Relaxed structures from a DFT study of one NO molecule in hydrogenated amorphous silicon nitride (SiN:H) with 20% H (modelled as Si44N62H26)

They can include metastable forms, forms that only their symmetry keeps from distorting, and reference structures, such as a clean host or a free molecule. Many lattices were held, and may come from another functional. Learned potentials proposed many of the starting structures, and made any amorphous part.

A cell of the film with one added NO (26 H, 63 N, 1 O and 44 Si atoms, net moment 1 μB), relaxed in r2SCAN+rVV10:
134
Lattice="10.9457 0.0126 0.1342 0.0137 10.8447 -0.291 0.1327 -0.2902 11.6509" pbc="T T T"
N 7.644 4.167 0.004
Si 2.073 7.418 -0.017
N 9.92 9.202 0.03
Si 4.766 0.772 0.114
N 3.582 6.47 0.209
N 4.492 4.019 0.284
N 9.455 6.443 0.354
N 6.525 6.569 0.426
H 1.954 2.761 0.516
N 0.979 3.108 0.468
Si 6.132 3.351 0.576
Si 7.958 5.664 0.825
H 8.022 0.008 0.994
Si 0.095 1.708 1.031
Si 10.177 7.868 1.12
N 5.056 8.726 1.229
N 1.185 0.346 1.286
N 0.98 7.53 1.31
Si 3.829 5.258 1.413
H 1.774 4.243 1.561
N 4.646 0.602 1.827
Si 5.874 7.342 1.833
H 3.198 2.667 2.006
N 2.398 4.807 2.175
Si 4.431 9.924 2.325
H 9.101 2.182 2.41
N 5.843 3.221 2.362
H 9.423 7.989 2.361
H 7.497 8.796 2.429
N 7.749 5.302 2.517
N 5.037 5.918 2.532
N 10.096 2.056 2.61
Si 4.417 2.159 2.605
N 2.797 9.477 2.64
Si 1.494 10.605 2.563
Si 1.61 8.149 2.814
H 8.584 5.024 3.029
N 6.951 8.107 2.958
N 0.409 9.359 3.083
Si 6.212 4.762 3.164
H 0.104 5.065 3.393
Si 1.579 5.133 3.611
N 1.247 1.118 3.85
N 1.946 6.848 3.929
N 5.206 10.126 3.88
Si 10.475 1.433 4.186
N 3.97 1.849 4.251
H 9.406 7.471 4.282
Si 6.244 8.833 4.349
N 9.321 0.118 4.467
Si 10.374 9.586 4.545
H 4.712 7.092 4.624
Si 2.319 2.063 4.847
N 1.852 3.802 4.773
N 6.268 4.69 4.917
H 2.103 7.157 4.887
Si 5.163 0.832 4.995
N 6.727 1.557 5.005
N 9.67 8.122 5.019
N 5.521 7.466 5.132
Si 7.93 0.326 5.523
H 1.146 3.892 5.514
H 8.875 4.315 5.515
N 7.334 9.534 5.451
Si 6.786 3.198 5.716
N 10.673 1.993 5.838
N 0.309 10.015 5.816
N 8.445 3.466 5.861
Si 6.344 6.192 5.945
H 3.108 9.64 5.963
N 3.434 4.747 6.166
Si 8.428 8.339 6.177
N 2.125 1.287 6.466
H 0.275 9.299 6.537
N 4.74 0.821 6.631
N 7.91 6.74 6.554
Si 0.494 0.755 6.704
Si 9.367 2.419 6.825
H 5.385 8.913 6.863
Si 3.254 0.08 6.967
H 9.95 5.244 7.028
N 8.441 0.924 7.068
O 3.271 4.088 7.131
H 2.878 6.695 7.335
N 6.108 3.2 7.352
N 5.609 5.949 7.469
N 8.946 9.062 7.624
Si 8.894 5.913 7.829
N 5.253 8.751 7.856
Si 5.27 1.83 7.954
H 9.896 3.062 8.018
H 1.053 5.373 8.05
N 3.124 6.786 8.326
Si 9.009 -0.139 8.353
N 10.609 0.531 8.4
Si 6.269 4.648 8.356
Si 4.81 7.201 8.405
H 8.595 8.558 8.44
H 7.776 2.421 8.525
N 3.365 -0.127 8.671
N 6.104 0.603 8.819
N 7.937 4.865 8.817
H 10.332 7.536 8.816
Si 5.036 10.146 8.806
Si 1.996 5.757 9.12
N 9.728 6.764 9.089
N 4.14 2.413 9.171
H 1.551 9.576 9.205
N 8.035 2.329 9.501
Si 2.966 1.263 9.617
N 1.38 1.937 9.591
N 8.373 10.56 9.743
Si 0.252 0.686 9.84
N 5.351 4.745 9.78
N 1.09 10.082 9.959
Si 7.172 0.987 10.091
Si 8.602 3.785 10.094
N 2.419 4.341 10.057
N 5.192 7.391 10.063
Si 4.051 3.755 10.224
N 10.368 4.188 10.248
N 1.103 6.581 10.382
Si 0.997 3.381 10.453
Si 10.417 5.952 10.479
N 5.284 9.949 10.519
Si 5.335 5.998 10.97
H 10.857 8.962 11.031
N 3.275 0.757 11.233
Si 4.651 8.545 11.215
N 2.923 8.696 11.311
Si 2.183 10.255 11.287
Si 9.177 10.355 11.29
N 10.237 0.92 11.44
N 6.251 1.518 11.472

A cell of the film with one added NO (26 H, 63 N, 1 O and 44 Si atoms, net moment 1 μB), relaxed in r2SCAN+rVV10:
134
Lattice="10.9457 0.0126 0.1342 0.0137 10.8447 -0.291 0.1327 -0.2902 11.6509" pbc="T T T"
N 7.648 4.163 0.015
Si 2.078 7.419 -0.018
N 9.918 9.197 0.034
Si 4.759 0.775 0.122
N 3.588 6.472 0.208
N 4.49 4.017 0.29
N 9.458 6.437 0.358
N 6.531 6.564 0.441
H 1.955 2.746 0.514
N 0.982 3.097 0.469
Si 6.13 3.352 0.585
Si 7.962 5.659 0.837
H 8.018 0.002 1
Si 0.097 1.698 1.036
Si 10.178 7.863 1.124
N 5.062 8.728 1.236
N 1.19 0.338 1.29
N 0.982 7.525 1.305
Si 3.826 5.261 1.418
H 1.785 4.232 1.552
N 4.633 0.602 1.834
Si 5.876 7.343 1.843
H 3.188 2.669 2.007
N 2.393 4.81 2.169
Si 4.427 9.921 2.333
H 9.104 2.177 2.411
N 5.835 3.223 2.371
H 9.42 7.977 2.364
H 7.498 8.795 2.441
N 7.75 5.298 2.529
N 5.035 5.921 2.54
N 10.098 2.042 2.613
Si 4.404 2.162 2.611
N 2.796 9.46 2.645
Si 1.49 10.584 2.566
Si 1.607 8.13 2.816
H 8.583 5.021 3.045
N 6.951 8.107 2.97
N 0.402 9.339 3.078
Si 6.209 4.764 3.172
H 0.069 5.104 3.341
Si 1.541 5.108 3.595
N 1.238 1.076 3.869
N 1.93 6.827 3.927
N 5.204 10.128 3.887
Si 10.473 1.415 4.187
N 3.958 1.858 4.257
H 9.416 7.452 4.292
Si 6.242 8.833 4.359
N 9.313 0.105 4.47
Si 10.374 9.576 4.543
H 4.729 7.081 4.632
N 1.725 3.744 4.703
Si 2.295 2.069 4.848
N 6.266 4.693 4.928
H 2.066 7.141 4.887
Si 5.154 0.838 4.998
N 6.723 1.558 5.013
N 9.673 8.115 5.021
N 5.53 7.464 5.147
H 0.947 3.78 5.37
Si 7.926 0.32 5.53
H 8.87 4.317 5.544
N 7.334 9.528 5.462
Si 6.784 3.199 5.72
N 10.655 1.971 5.843
N 0.305 10 5.82
N 8.44 3.466 5.885
O 3.609 5.115 6.016
Si 6.367 6.199 5.961
H 3.11 9.638 5.969
Si 8.436 8.334 6.18
N 2.113 1.282 6.473
N 7.94 6.727 6.55
H 0.253 9.287 6.542
N 4.734 0.824 6.635
Si 0.488 0.74 6.707
N 3.485 4.189 6.712
Si 9.362 2.407 6.835
H 5.393 8.918 6.873
Si 3.246 0.082 6.968
H 9.967 5.226 7.041
N 8.428 0.918 7.08
N 6.078 3.219 7.35
H 2.837 6.854 7.391
N 5.665 5.975 7.505
N 8.945 9.054 7.632
Si 8.911 5.902 7.834
N 5.252 8.76 7.865
Si 5.261 1.833 7.955
H 9.897 3.047 8.028
H 1.094 5.369 8.029
Si 9.002 -0.147 8.362
N 10.602 0.518 8.404
Si 6.286 4.655 8.375
N 3.15 6.792 8.362
Si 4.839 7.206 8.424
H 8.59 8.546 8.445
H 7.798 2.401 8.532
N 3.36 -0.124 8.674
N 6.095 0.613 8.828
N 7.955 4.853 8.826
H 10.333 7.538 8.826
Si 5.029 10.153 8.813
Si 2.009 5.757 9.126
N 9.737 6.758 9.093
N 4.122 2.428 9.152
H 1.554 9.576 9.208
N 8.03 2.325 9.516
Si 2.959 1.268 9.614
N 1.372 1.934 9.59
N 8.363 10.554 9.749
Si 0.249 0.68 9.843
N 5.359 4.746 9.793
N 1.091 10.079 9.963
Si 7.165 0.985 10.101
Si 8.609 3.778 10.107
N 2.421 4.338 10.056
N 5.222 7.397 10.079
Si 4.054 3.757 10.227
N 10.373 4.183 10.255
N 1.105 6.577 10.38
Si 0.998 3.376 10.458
Si 10.421 5.947 10.486
N 5.282 9.956 10.525
Si 5.345 6 10.982
H 10.858 8.963 11.039
N 3.273 0.764 11.231
Si 4.66 8.547 11.223
N 2.93 8.696 11.311
Si 2.187 10.255 11.288
Si 9.172 10.349 11.296
N 10.235 0.912 11.444
N 6.247 1.52 11.482

A cell of the film with one added NO (26 H, 63 N, 1 O and 44 Si atoms, net moment 1 μB), relaxed in r2SCAN+rVV10:
134
Lattice="11.3956 -0.1484 0.1518 -0.1483 11.091 -0.0746 0.1514 -0.0749 10.7624" pbc="T T T"
N 1.525 4.75 0.122
N 7.651 5.657 0.198
Si 8.627 2.432 0.367
N 1.59 10.502 0.351
N 5.608 3.98 0.45
Si 3.822 7.245 0.517
N 6.02 10.245 0.458
H 2.593 10.495 0.532
N 9.836 1.224 0.553
Si 11.03 2.419 0.735
N 9.771 3.669 0.889
Si 6.648 6.9 0.948
N 7.232 1.719 1.071
H 3.613 5.932 1.131
N 0.712 7.424 1.08
Si 7.541 9.733 1.112
Si 0.721 9.271 1.249
N 10.549 9.882 1.335
Si 8.811 5.008 1.433
N 3.285 3.064 1.47
H 3.506 8.315 1.491
Si 1.706 3.871 1.594
N 7.608 8.127 1.686
N 0.706 2.44 1.881
Si 5.983 4.443 2.146
N 9.63 6.285 2.238
N 5.785 6.151 2.269
Si -0.032 6.436 2.331
N 8.064 10.769 2.438
H 5.071 0.157 2.499
N 7.705 4.264 2.568
N 0.628 4.853 2.557
Si 7.206 1.15 2.726
Si 9.765 10.364 2.812
N 5.395 1.052 2.877
Si 4.091 2.265 2.87
N 1.275 9.274 2.865
Si 8.678 7.591 2.985
H 1.68 10.167 3.125
Si 0.938 1.599 3.31
N 5.021 3.677 3.421
N 2.695 1.469 3.56
H 5.201 8.253 3.569
N 9.77 8.807 3.568
N 11.208 0.162 3.726
Si 5.826 6.962 3.82
N 0.178 7.05 3.899
Si 0.017 8.713 3.92
N 7.893 2.035 4.09
Si 0.142 4.197 4.104
N 4.014 10.103 4.081
Si 8.193 3.806 4.173
N 7.52 7.175 4.205
H 2.926 0.982 4.43
N 0.409 2.588 4.601
N 9.832 4.377 4.779
Si 5.29 4.365 5.003
N 1.446 4.924 4.998
N 4.879 6.1 5.063
H 7.852 6.758 5.072
O 4.613 9.871 5.058
N 6.999 4.405 5.296
Si 1.022 6.521 5.263
Si 10.853 10.901 5.345
N 9.303 0.039 5.443
N 0.212 9.464 5.452
Si 8.025 1.213 5.631
N 2.341 7.549 5.572
H 6.914 10.193 5.603
H 1.828 4.462 5.823
H 8.797 10.409 5.997
N 6.927 -0.02 6.181
H 2.583 10.207 6.244
Si 0.56 2.428 6.295
H 4.984 2.467 6.325
N 4.625 3.428 6.317
Si 3.778 6.78 6.255
Si 1.714 9.035 6.289
Si 10.16 4.917 6.463
N 0.199 0.768 6.666
N 11.213 6.329 6.681
H 1.961 2.62 6.759
N 7.81 2.453 6.899
H 4.32 0.001 6.961
Si 7.349 4.141 6.974
N 10.995 3.537 7.145
H 9.672 9.115 7.111
N 8.704 5.157 7.312
N 3.486 5.482 7.391
N 4.165 8.058 7.364
H 5.146 8.268 7.572
N 4.865 0.399 7.726
N 9.27 9.836 7.714
Si 6.286 10.873 7.735
H 8.555 6.013 7.842
Si 4.488 4.177 7.898
N 1.498 8.47 7.929
H 2.376 1.142 7.979
H 11.433 3.865 8.011
Si 0.117 7.376 7.992
Si 10.55 0.05 8.124
H 10.232 2.274 8.199
H 3.101 5.916 8.235
H 1.486 4.208 8.331
N 6.206 4.446 8.345
H 10.346 8.021 8.438
N 9.716 1.438 8.513
Si 8.134 1.952 8.511
N 6.545 9.298 8.514
N 2.491 0.482 8.742
Si 3.069 8.365 8.7
H 8.402 7.629 8.927
Si 8.243 9.1 8.89
N 7.106 0.747 9.077
Si 4.063 0.209 9.21
N 3.673 3.461 9.299
N 0.278 6.278 9.27
N 11.18 10.599 9.466
Si 1.945 3.585 9.555
N 3.989 9.6 9.58
N 8.109 3.139 9.726
H 10.813 5.639 9.672
Si 1.328 0.448 9.935
N 2.858 7.149 9.929
Si 6.941 4.359 9.99
Si 5.58 9.088 9.984
N 0.983 2.209 10.059
N 8.633 9.799 10.406
N 4.794 1.222 10.458
Si 1.415 6.38 10.516
N 5.593 7.488 10.65
Si 6.435 0.729 10.7
Si 4.413 2.906 10.784
Si 10.072 10.601 10.755

A cell of the film with one added NO (26 H, 63 N, 1 O and 44 Si atoms, net moment 1 μB), relaxed in r2SCAN+rVV10:
134
Lattice="11.3956 -0.1484 0.1518 -0.1483 11.091 -0.0746 0.1514 -0.0749 10.7624" pbc="T T T"
N 1.53 4.746 0.125
N 7.652 5.659 0.207
N 1.59 10.491 0.348
Si 8.636 2.431 0.359
N 5.61 3.988 0.459
Si 3.828 7.243 0.523
N 6.025 10.245 0.462
H 2.595 10.472 0.517
N 9.844 1.222 0.553
Si 11.037 2.415 0.74
N 9.776 3.667 0.891
Si 6.652 6.906 0.961
N 7.243 1.72 1.062
H 3.621 5.928 1.132
N 0.717 7.418 1.079
Si 7.546 9.734 1.117
Si 0.717 9.263 1.244
N 10.549 9.879 1.334
Si 8.814 5.006 1.436
N 3.29 3.06 1.474
H 3.507 8.309 1.499
Si 1.713 3.867 1.598
N 7.614 8.13 1.7
N 0.714 2.434 1.886
Si 5.983 4.457 2.156
N 9.639 6.282 2.235
N 5.787 6.17 2.291
Si -0.025 6.43 2.332
N 8.069 10.773 2.439
H 5.077 0.171 2.546
N 7.706 4.268 2.572
N 0.634 4.848 2.561
Si 7.213 1.16 2.719
Si 9.768 10.365 2.813
N 5.413 1.079 2.875
Si 4.101 2.272 2.875
N 1.264 9.272 2.86
Si 8.691 7.585 2.991
H 1.64 10.18 3.106
Si 0.948 1.598 3.318
N 5.018 3.69 3.426
N 2.705 1.477 3.578
N 9.773 8.809 3.573
N 11.211 0.162 3.73
H 5.272 8.286 3.702
O 3.832 9.88 3.777
N 0.182 7.047 3.9
Si 5.856 6.962 3.858
Si 0.018 8.71 3.92
N 7.903 2.035 4.088
Si 0.144 4.193 4.107
Si 8.196 3.804 4.176
N 7.557 7.144 4.22
H 2.931 1.072 4.49
N 0.41 2.584 4.606
N 9.836 4.376 4.783
N 4.2 10.263 4.817
Si 5.293 4.361 5.011
N 1.447 4.919 5.003
N 4.892 6.095 5.081
H 7.903 6.712 5.073
N 7.002 4.397 5.301
Si 1.024 6.515 5.265
Si 10.852 10.898 5.347
N 9.3 0.031 5.443
N 0.222 9.462 5.452
Si 8.019 1.203 5.626
N 2.344 7.538 5.576
H 6.889 10.182 5.584
H 1.829 4.458 5.828
H 8.788 10.393 5.984
N 6.91 -0.032 6.165
H 2.613 10.18 6.226
Si 0.56 2.425 6.299
H 4.987 2.462 6.331
N 4.627 3.422 6.323
Si 3.785 6.778 6.262
Si 1.717 9.019 6.29
Si 10.162 4.915 6.466
N 0.197 0.765 6.668
N 11.214 6.329 6.684
H 1.962 2.614 6.763
H 4.329 0.059 6.94
N 7.807 2.441 6.898
Si 7.351 4.133 6.977
N 10.998 3.536 7.15
H 9.668 9.114 7.11
N 8.704 5.152 7.312
N 3.489 5.48 7.397
N 4.17 8.061 7.365
H 5.151 8.268 7.574
N 4.871 0.409 7.728
N 9.269 9.834 7.715
Si 6.285 10.867 7.728
Si 4.491 4.174 7.903
H 8.558 6 7.855
N 1.504 8.469 7.932
H 2.377 1.142 7.982
H 11.436 3.864 8.015
Si 0.12 7.374 7.995
Si 10.549 0.048 8.125
H 10.235 2.273 8.209
H 3.104 5.913 8.242
H 1.492 4.2 8.334
N 6.209 4.444 8.349
H 10.352 8.022 8.444
N 9.718 1.437 8.517
Si 8.134 1.948 8.511
N 6.545 9.294 8.516
N 2.494 0.476 8.741
Si 3.077 8.365 8.703
H 8.404 7.627 8.927
Si 8.243 9.098 8.891
N 7.112 0.738 9.075
Si 4.068 0.211 9.208
N 3.678 3.458 9.304
N 0.286 6.274 9.27
N 11.181 10.596 9.465
Si 1.951 3.58 9.559
N 3.994 9.602 9.582
N 8.112 3.14 9.722
H 10.824 5.632 9.673
Si 1.331 0.442 9.935
N 2.865 7.149 9.932
Si 6.943 4.361 9.995
Si 5.585 9.089 9.989
N 0.99 2.203 10.064
N 8.636 9.795 10.408
N 4.801 1.223 10.458
Si 1.423 6.375 10.517
Si 6.441 0.727 10.7
N 5.599 7.489 10.659
Si 4.42 2.905 10.79
Si 10.074 10.599 10.755

A cell of the film with one added NO (26 H, 63 N, 1 O and 44 Si atoms, net moment 1 μB), relaxed in r2SCAN+rVV10:
134
Lattice="11.3956 -0.1484 0.1518 -0.1483 11.091 -0.0746 0.1514 -0.0749 10.7624" pbc="T T T"
N 1.518 4.76 0.123
N 7.636 5.652 0.201
Si 8.619 2.428 0.394
N 1.601 10.516 0.375
N 5.598 3.979 0.455
Si 3.813 7.222 0.498
N 6.001 10.239 0.467
N 9.841 1.238 0.597
H 2.6 10.522 0.574
Si 11.031 2.435 0.752
N 9.763 3.673 0.902
Si 6.63 6.902 0.928
N 7.22 1.708 1.092
H 3.591 5.895 1.07
N 0.724 7.431 1.084
Si 7.525 9.748 1.129
Si 0.728 9.276 1.264
Si 8.801 5.008 1.433
N 10.555 9.883 1.355
N 3.286 3.053 1.48
H 3.505 8.273 1.495
Si 1.712 3.87 1.595
N 7.603 8.129 1.651
N 0.712 2.436 1.894
Si 5.961 4.46 2.146
N 5.716 6.176 2.239
N 9.645 6.283 2.204
Si -0.023 6.431 2.324
N 8.048 10.755 2.469
N 7.687 4.28 2.575
N 0.633 4.848 2.555
Si 7.191 1.134 2.746
H 5.041 0.089 2.756
Si 9.753 10.355 2.831
N 5.395 1.031 2.936
Si 4.097 2.24 2.881
Si 8.683 7.575 2.933
N 1.275 9.269 2.881
H 1.667 10.166 3.148
Si 0.945 1.574 3.312
N 5.019 3.672 3.422
N 2.707 1.393 3.548
N 9.757 8.788 3.565
N 11.191 0.157 3.746
H 5.214 8.328 3.714
Si 5.805 6.973 3.799
N 0.172 7.037 3.896
Si 0.005 8.7 3.921
N 7.898 2.024 4.097
Si 0.154 4.179 4.098
N 7.521 7.062 4.081
Si 8.193 3.79 4.174
H 2.941 0.925 4.428
N 0.443 2.574 4.601
N 9.839 4.355 4.778
H 7.858 6.485 4.844
Si 5.297 4.36 5.005
N 1.462 4.909 4.984
N 4.882 6.095 5.047
N 7.011 4.396 5.313
Si 1.026 6.501 5.253
Si 10.842 10.881 5.363
N 9.287 0.001 5.457
N 0.213 9.451 5.452
Si 8.011 1.183 5.633
N 2.344 7.524 5.557
H 6.845 10.171 5.57
H 1.839 4.452 5.814
H 8.767 10.356 5.98
H 2.665 10.163 6.087
N 6.884 -0.043 6.156
Si 3.786 6.782 6.248
Si 1.742 9.025 6.245
Si 0.587 2.408 6.293
H 4.98 2.463 6.321
N 4.626 3.425 6.317
Si 10.176 4.886 6.468
O 8.103 7.808 6.561
N 0.194 0.761 6.674
N 11.226 6.3 6.675
H 1.988 2.59 6.766
N 6.947 7.708 6.763
N 7.807 2.413 6.909
H 4.314 0.02 6.953
Si 7.361 4.106 6.987
N 11.03 3.517 7.137
H 9.667 9.175 7.166
N 4.138 8.084 7.348
N 8.738 5.075 7.359
N 3.514 5.492 7.397
H 5.113 8.277 7.566
N 4.861 0.402 7.725
Si 6.282 10.875 7.726
H 0.073 4.004 7.847
H 8.578 5.955 7.841
N 9.275 9.891 7.777
Si 4.495 4.172 7.9
N 1.494 8.497 7.897
H 2.373 1.161 7.996
Si 0.113 7.389 7.96
Si 10.564 0.084 8.16
H 10.239 2.316 8.219
H 3.141 5.932 8.244
H 1.491 4.229 8.335
N 6.211 4.422 8.349
H 10.323 8.018 8.363
Si 8.142 1.941 8.529
N 6.56 9.311 8.542
N 9.74 1.477 8.552
N 2.487 0.487 8.748
Si 3.052 8.379 8.688
Si 8.268 9.15 8.962
N 7.105 0.737 9.081
H 8.433 7.689 9.088
Si 4.059 0.211 9.21
N 3.67 3.462 9.302
N 0.259 6.32 9.269
N 11.188 10.619 9.501
Si 1.945 3.598 9.558
N 3.982 9.604 9.573
H 10.785 5.696 9.668
N 8.094 3.121 9.751
N 2.843 7.159 9.912
Si 1.34 0.463 9.96
Si 6.933 4.347 9.996
Si 5.564 9.087 9.994
N 0.988 2.222 10.074
N 4.792 1.223 10.457
Si 1.404 6.393 10.509
N 8.623 9.882 10.452
N 5.579 7.48 10.625
Si 6.427 0.722 10.711
Si 4.408 2.903 10.789
Si 10.086 10.628 10.793

A cell of the film with one added NO (26 H, 63 N, 1 O and 44 Si atoms, net moment 1 μB), relaxed in r2SCAN+rVV10:
134
Lattice="11.3956 -0.1484 0.1518 -0.1483 11.091 -0.0746 0.1514 -0.0749 10.7624" pbc="T T T"
Si 4.26 2.984 0.037
N 1.523 4.756 0.125
N 7.644 5.659 0.223
Si 8.623 2.428 0.403
N 1.584 10.516 0.37
N 5.606 3.988 0.463
Si 3.814 7.238 0.51
N 5.999 10.254 0.502
N 9.839 1.228 0.593
H 2.585 10.522 0.564
Si 11.033 2.422 0.759
N 9.769 3.665 0.925
Si 6.64 6.911 0.948
N 7.221 1.724 1.11
H 3.607 5.916 1.104
N 0.725 7.426 1.083
Si 7.529 9.752 1.134
Si 0.721 9.275 1.259
Si 8.809 5.005 1.445
N 10.545 9.877 1.356
N 3.292 3.061 1.493
H 3.494 8.291 1.502
Si 1.715 3.868 1.599
N 7.607 8.136 1.685
N 0.719 2.432 1.898
Si 5.974 4.454 2.156
N 9.652 6.282 2.221
N 5.748 6.175 2.271
Si -0.008 6.429 2.33
N 8.057 10.763 2.47
N 7.699 4.285 2.595
N 0.642 4.847 2.561
H 5.047 0.09 2.759
Si 7.195 1.135 2.759
Si 9.758 10.364 2.835
N 5.399 1.031 2.949
Si 4.103 2.24 2.89
Si 8.713 7.583 2.934
N 1.278 9.27 2.873
H 1.666 10.17 3.135
Si 0.951 1.575 3.32
N 5.031 3.669 3.43
N 2.712 1.398 3.559
N 9.765 8.795 3.575
N 11.203 0.155 3.747
Si 5.802 6.966 3.822
H 5.285 8.349 3.764
N 0.189 7.04 3.898
Si 0.019 8.702 3.924
N 7.902 2.021 4.113
Si 0.16 4.18 4.105
N 7.555 7.052 4.14
Si 8.207 3.774 4.186
H 2.947 0.928 4.438
N 0.441 2.574 4.609
H 7.852 6.273 4.731
N 9.848 4.359 4.78
Si 5.306 4.354 5.013
N 1.467 4.907 4.994
N 4.885 6.088 5.054
N 7.024 4.406 5.315
Si 1.039 6.503 5.258
N 9.28 -0.013 5.434
Si 10.839 10.873 5.362
N 0.229 9.45 5.453
N 2.362 7.524 5.562
H 6.845 10.181 5.635
Si 8.015 1.184 5.655
H 1.84 4.449 5.824
N 7.644 8.158 5.935
H 8.728 10.294 5.865
H 2.684 10.162 6.089
N 6.88 -0.015 6.192
Si 1.757 9.026 6.248
Si 0.571 2.403 6.302
H 4.992 2.458 6.333
N 4.641 3.422 6.326
Si 3.8 6.781 6.263
Si 10.183 4.893 6.475
N 0.173 0.755 6.675
N 11.236 6.308 6.676
O 7.114 7.444 6.734
H 1.971 2.58 6.779
N 7.828 2.434 6.919
H 4.314 0.038 6.974
Si 7.379 4.122 6.995
N 11.017 3.515 7.148
H 9.566 9.158 7.101
N 8.75 5.106 7.367
N 3.52 5.487 7.404
N 4.177 8.076 7.359
H 8.506 6.059 7.635
H 5.16 8.254 7.588
N 4.854 0.422 7.75
N 9.238 9.864 7.761
Si 6.275 10.892 7.763
Si 4.505 4.17 7.91
N 1.518 8.495 7.898
H 2.373 1.159 7.998
H 11.447 3.843 8.017
Si 0.124 7.399 7.963
Si 10.535 0.05 8.148
H 10.244 2.282 8.24
H 1.493 4.219 8.336
H 3.145 5.926 8.251
N 6.222 4.429 8.357
H 10.345 8.045 8.364
Si 8.142 1.954 8.543
N 9.727 1.449 8.555
N 6.529 9.342 8.578
N 2.479 0.484 8.749
Si 3.074 8.377 8.693
Si 8.226 9.125 8.943
H 8.404 7.661 9.034
N 7.092 0.773 9.107
Si 4.05 0.216 9.229
N 3.676 3.463 9.31
N 0.27 6.321 9.266
N 11.174 10.6 9.489
Si 1.946 3.591 9.561
N 3.973 9.608 9.596
H 10.792 5.7 9.655
N 8.117 3.139 9.761
Si 1.321 0.454 9.948
N 2.856 7.154 9.917
Si 6.948 4.359 10.003
Si 5.564 9.11 10.016
N 0.981 2.217 10.074
N 8.618 9.849 10.444
N 4.781 1.224 10.483
Si 1.412 6.388 10.508
Si 6.422 0.735 10.734
N 5.585 7.498 10.658
Si 10.073 10.611 10.784

A cell of the film with one added NO (26 H, 63 N, 1 O and 44 Si atoms, net moment 1 μB), relaxed in r2SCAN+rVV10:
134
Lattice="11.4759 -0.229 0.0506 -0.2291 11.1888 0.0693 0.0506 0.0698 11.2441" pbc="T T T"
N 0.887 3.971 0.101
Si 1.262 8.439 0.066
N 10.537 1.557 0.295
H 2.905 1.757 0.261
Si 6.809 8.449 0.326
N 8.27 9.406 0.326
N 1.098 6.793 0.502
N 5.543 9.636 0.53
H 0.167 9.274 0.602
H 8.758 4.012 0.665
N 2.804 8.965 0.691
N 9.763 4.136 0.814
N 2.576 1.914 1.211
N 6.344 4.202 1.214
H 6.133 6.567 1.421
Si 1.486 3.231 1.529
H 5.03 1.121 1.696
N 6.613 7.429 1.67
Si 10.381 1.198 1.936
O 5.763 3.467 1.911
Si 8.78 9.702 2.017
Si 1.233 6.269 2.128
N 4.636 0.343 2.234
Si 5.477 10.123 2.241
N 1.967 4.69 2.349
N 10.259 10.642 2.349
Si 9.875 4.864 2.374
Si 2.826 8.985 2.429
Si 2.924 0.759 2.462
H 9.062 1.593 2.486
N 0.193 2.395 2.491
N 8.263 5.555 2.691
N 11.065 6.119 2.711
N 9.061 8.184 2.752
N 1.805 10.418 2.774
H 4.848 6.296 2.9
Si 7.713 7.16 2.911
N 7.187 10.192 2.858
H 2.737 4.655 3.014
N 2.194 7.445 2.964
N 4.482 8.956 3.074
Si 0.136 10.422 3.434
Si 10.31 7.396 3.642
N 2.451 1.819 3.777
Si 5.13 7.45 3.784
N 9.726 3.983 3.944
Si 0.774 2.032 4.03
H 4.705 0.775 4.232
Si 8.523 5.15 4.327
N 11.173 8.717 4.343
N 6.772 7.342 4.405
H 7.292 1.685 4.507
N 0.358 0.448 4.627
Si 2.528 7.231 4.622
Si 7.414 10.606 4.584
N 6.825 0.85 4.853
N 9.481 6.52 4.88
N 9.207 -0.064 4.969
H 9.715 10.433 5.042
H 7.39 4.772 5.143
N 4.154 7.079 5.139
N 4.368 0.774 5.198
N 0.456 3.249 5.239
H 5.414 4.837 5.195
N 1.741 5.867 5.306
N 2.061 8.719 5.344
Si 3.045 1.731 5.369
Si 10.272 3.574 5.515
N 3.272 3.392 5.78
Si 1.764 4.22 5.815
Si 0.453 8.809 5.872
N 6.988 9.547 5.941
H 2.75 9.073 6.001
Si 5.717 1.114 6.139
N 8.905 2.643 6.082
Si 7.084 7.835 6.105
Si 9.199 0.977 6.338
Si 4.811 4.013 6.258
Si 0.567 0.387 6.356
Si 9.901 6.416 6.524
N 2.034 1.175 6.628
N 5.973 2.774 6.614
Si 4.321 6.796 6.819
N -0.045 7.404 6.763
N 10.313 4.738 6.87
Si 1.37 6.459 6.895
N 8.436 7.161 7.048
Si 7.611 3.292 7.096
H 7.496 4.756 7.116
N 0.33 9.986 7.068
N 10.704 0.893 7.165
N 5.779 7.555 7.329
N 7.955 0.614 7.44
N 5.49 -0.003 7.493
N 1.424 4.742 7.523
N 4.308 5.159 7.468
N 2.78 7.307 7.484
Si 6.794 10.381 7.469
H 2.255 1.475 7.573
H 8.215 7.17 8.045
Si 11.182 4.296 8.359
Si 2.973 4.796 8.537
H 4.347 1.966 8.675
N 7.954 2.91 8.747
Si 0.214 9.733 8.799
Si 10.777 1.065 8.872
N 7.169 9.453 8.885
Si 5.033 0.708 9.018
Si 5.958 8.145 8.956
Si 7.904 1.246 9.063
H 3.103 3.453 9.116
Si 2.805 7.643 9.146
N 10.883 2.785 9.214
N 0.59 0.208 9.294
H 7.649 3.58 9.445
N 10.119 8.96 9.376
H 10.07 7.947 9.525
N 9.291 0.359 9.61
N 11.231 5.422 9.567
N 4.317 8.396 9.574
N 1.432 8.674 9.572
N 2.607 5.969 9.739
H 2.764 11.102 9.806
Si 8.716 9.837 9.88
N 6.484 0.932 9.95
N 3.731 11.062 10.139
H 0.766 0.301 10.298
N 6.766 7.367 10.258
Si 1.07 5.628 10.566
H 6.402 6.474 10.586
H 6.526 0.258 10.721
Si 4.114 9.557 10.889
H 9.936 1.062 10.974
Si 10.85 3.236 10.956
